Relaxed surfaces of Mn4TaNbSn2 (P4/mmm)

Miller indices refer to the conventional cell with roughly a = 4.5 Å, c = 6.4 Å. A slab's termination, or an adsorbate's site, needn't be the most stable one. Unless it was free, the lattice is the bulk crystal's, which may come from another functional.

A (100) slab (12 Mn, 3 Nb, 6 Sn and 3 Ta atoms, net moment 34.6 μB), relaxed in r2SCAN with the first 8 atoms held:
24
Lattice="4.5277 0 0 0 6.4037 0 0 0 26.2192" pbc="T T F"
Ta 0 0 11.978
Mn 2.264 1.589 11.978
Sn 0 3.202 11.978
Mn 2.264 4.814 11.978
Sn 2.264 0 14.242
Mn 0 1.589 14.242
Nb 2.264 3.202 14.242
Mn 0 4.814 14.242
Mn 2.264 1.483 7.378
Sn 0 3.202 7.365
Mn 2.264 4.92 7.378
Ta 0 0 7.58
Mn 0 1.589 9.697
Nb 2.264 3.202 9.69
Mn 0 4.814 9.697
Sn 2.264 0 9.757
Sn 0 3.202 16.445
Ta 0 0 16.532
Mn 2.264 1.588 16.538
Mn 2.264 4.816 16.538
Nb 2.264 3.202 18.685
Mn 0 1.702 18.791
Mn 0 4.701 18.791
Sn 2.264 0 18.883

A (001) slab (8 Mn, 2 Nb, 4 Sn and 2 Ta atoms, net moment 22.8 μB), relaxed in r2SCAN with the first 8 atoms held:
16
Lattice="4.5277 0 0 0 4.5277 0 0 0 26.0949" pbc="T T F"
Mn 2.264 0 10.629
Mn 0 2.264 10.629
Sn 0 0 12.241
Nb 2.264 2.264 12.241
Mn 2.264 0 13.854
Mn 0 2.264 13.854
Ta 0 0 15.443
Sn 2.264 2.264 15.443
Mn 2.264 0 7.412
Mn 0 2.264 7.412
Ta 0 0 9.028
Sn 2.264 2.264 9.018
Mn 2.264 0 17.063
Mn 0 2.264 17.063
Nb 2.264 2.264 18.548
Sn 0 0 18.694

A (112) slab (20 Mn, 5 Nb, 10 Sn and 5 Ta atoms, net moment 58.2 μB), relaxed in r2SCAN:
40
Lattice="6.4031 0 0 0 9.0558 0 0 0 23.9721" pbc="T T F"
Sn 0 2.266 7.367
Mn 1.71 4.537 7.443
Mn 4.693 4.537 7.443
Sn 0 6.787 7.359
Mn 1.722 9.043 7.411
Mn 4.681 9.043 7.411
Nb 3.202 2.272 7.549
Ta 3.202 6.782 7.591
Nb 0 0 9.689
Mn 1.607 2.272 9.706
Mn 4.796 2.272 9.706
Ta 0 4.525 9.691
Mn 1.606 6.781 9.695
Mn 4.798 6.781 9.695
Sn 3.202 4.527 9.805
Sn 3.202 9.054 9.805
Mn 1.533 0.011 11.995
Mn 4.87 0.011 11.995
Sn 0 2.265 11.986
Ta 3.202 2.265 11.986
Mn 1.533 4.518 11.977
Mn 4.87 4.518 11.977
Sn 0 6.792 11.986
Nb 3.202 6.792 11.986
Sn 3.202 0.002 14.167
Sn 3.202 4.53 14.167
Ta 0 0.004 14.281
Mn 1.607 2.257 14.266
Mn 4.796 2.257 14.266
Nb 0 4.529 14.283
Mn 1.606 6.804 14.277
Mn 4.798 6.804 14.277
Nb 3.202 2.257 16.423
Ta 3.202 6.803 16.382
Mn 1.71 9.048 16.529
Mn 4.693 9.048 16.529
Sn 0 2.263 16.605
Mn 1.722 4.542 16.561
Mn 4.681 4.542 16.561
Sn 0 6.798 16.613

A (110) slab (16 Mn, 4 Nb, 8 Sn and 4 Ta atoms, net moment 45.7 μB), relaxed in r2SCAN with the first 16 atoms held:
32
Lattice="6.4037 0 0 0 6.4031 0 0 0 26.1055" pbc="T T F"
Mn 1.589 1.601 10.652
Mn 4.814 1.601 10.652
Mn 1.589 4.802 10.652
Mn 4.814 4.802 10.652
Ta 0 0 12.252
Sn 3.202 0 12.252
Sn 0 3.202 12.252
Nb 3.202 3.202 12.252
Mn 1.589 1.601 13.853
Mn 4.814 1.601 13.853
Mn 1.589 4.802 13.853
Mn 4.814 4.802 13.853
Sn 0 0 15.454
Nb 3.202 0 15.454
Ta 0 3.202 15.454
Sn 3.202 3.202 15.454
Mn 1.596 1.612 7.408
Mn 4.807 1.612 7.408
Mn 1.596 4.791 7.408
Mn 4.807 4.791 7.408
Sn 0 0 9.018
Nb 3.202 0 9.035
Ta 0 3.202 9.036
Sn 3.202 3.202 9.039
Mn 1.586 1.601 17.09
Mn 4.818 1.601 17.09
Mn 1.586 4.802 17.09
Mn 4.818 4.802 17.09
Ta 0 0 18.507
Nb 3.202 3.202 18.563
Sn 3.202 0 18.71
Sn 0 3.202 18.728

A (113) slab (48 Mn, 12 Nb, 24 Sn and 12 Ta atoms, net moment 140 μB), relaxed in r2SCAN:
96
Lattice="6.4031 0 0 0 23.0874 0 0 0 25.5561" pbc="T T F"
Sn 3.202 22.14 7.501
Nb 0 22.146 7.656
Mn 1.483 1.247 7.915
Mn 4.92 1.247 7.915
Mn 1.655 12.81 7.952
Mn 4.748 12.81 7.952
Sn 3.202 3.52 8.22
Sn 0 15.085 8.252
Ta 0 3.509 8.451
Ta 3.202 14.998 8.501
Mn 1.496 5.754 8.703
Mn 4.907 5.754 8.703
Mn 1.743 17.302 8.678
Mn 4.66 17.302 8.678
Sn 3.202 8.039 9.124
Sn 0 19.506 9.091
Nb 3.202 19.593 9.187
Nb 0 7.986 9.279
Mn 1.479 10.247 9.634
Mn 4.924 10.247 9.634
Mn 1.58 21.761 9.741
Mn 4.824 21.761 9.741
Ta 3.202 0.889 10.147
Sn 3.202 12.362 10.217
Ta 0 12.45 10.155
Sn 0 0.87 10.253
Mn 1.592 3.103 10.504
Mn 4.811 3.103 10.504
Mn 1.62 14.647 10.56
Mn 4.783 14.647 10.56
Nb 3.202 5.345 10.94
Nb 0 16.873 10.923
Sn 3.202 16.877 11.03
Sn 0 5.303 11.054
Mn 1.561 7.561 11.394
Mn 4.842 7.561 11.394
Mn 1.61 19.117 11.356
Mn 4.793 19.117 11.356
Ta 3.202 9.768 11.877
Ta 0 21.301 11.936
Sn 0 9.739 11.974
Sn 3.202 21.289 11.968
Mn 1.667 0.419 12.377
Mn 4.736 0.419 12.377
Mn 1.538 11.962 12.367
Mn 4.865 11.962 12.367
Nb 0 2.673 12.777
Sn 3.202 2.672 12.754
Sn 0 14.201 12.802
Nb 3.202 14.2 12.779
Mn 1.663 4.911 13.189
Mn 4.74 4.911 13.189
Mn 1.535 16.454 13.179
Mn 4.868 16.454 13.179
Sn 3.202 7.134 13.582
Sn 0 18.672 13.588
Ta 3.202 18.66 13.62
Ta 0 7.106 13.679
Mn 1.64 9.312 14.162
Mn 4.763 9.312 14.162
Mn 1.591 20.843 14.2
Mn 4.812 20.843 14.2
Sn 3.202 11.57 14.502
Sn 0 23.084 14.526
Nb 3.202 0.001 14.633
Nb 0 11.529 14.616
Mn 1.582 2.226 14.996
Mn 4.821 2.226 14.996
Mn 1.61 13.77 15.052
Mn 4.794 13.77 15.052
Sn 0 4.511 15.339
Sn 3.202 16.003 15.303
Ta 3.202 4.423 15.401
Ta 0 15.984 15.409
Mn 1.622 18.2 15.815
Mn 4.781 18.2 15.815
Mn 1.722 6.626 15.922
Mn 4.681 6.626 15.922
Nb 3.202 8.888 16.277
Sn 0 8.834 16.432
Nb 0 20.367 16.369
Sn 3.202 20.454 16.465
Mn 1.706 11.119 16.853
Mn 4.698 11.119 16.853
Mn 1.458 22.658 16.878
Mn 4.945 22.658 16.878
Ta 0 1.875 17.055
Ta 3.202 13.364 17.105
Sn 3.202 1.788 17.304
Sn 0 13.354 17.336
Mn 1.547 4.063 17.604
Mn 4.856 4.063 17.604
Mn 1.718 15.626 17.641
Mn 4.685 15.626 17.641
Nb 3.202 17.815 17.9
Sn 0 17.821 18.055
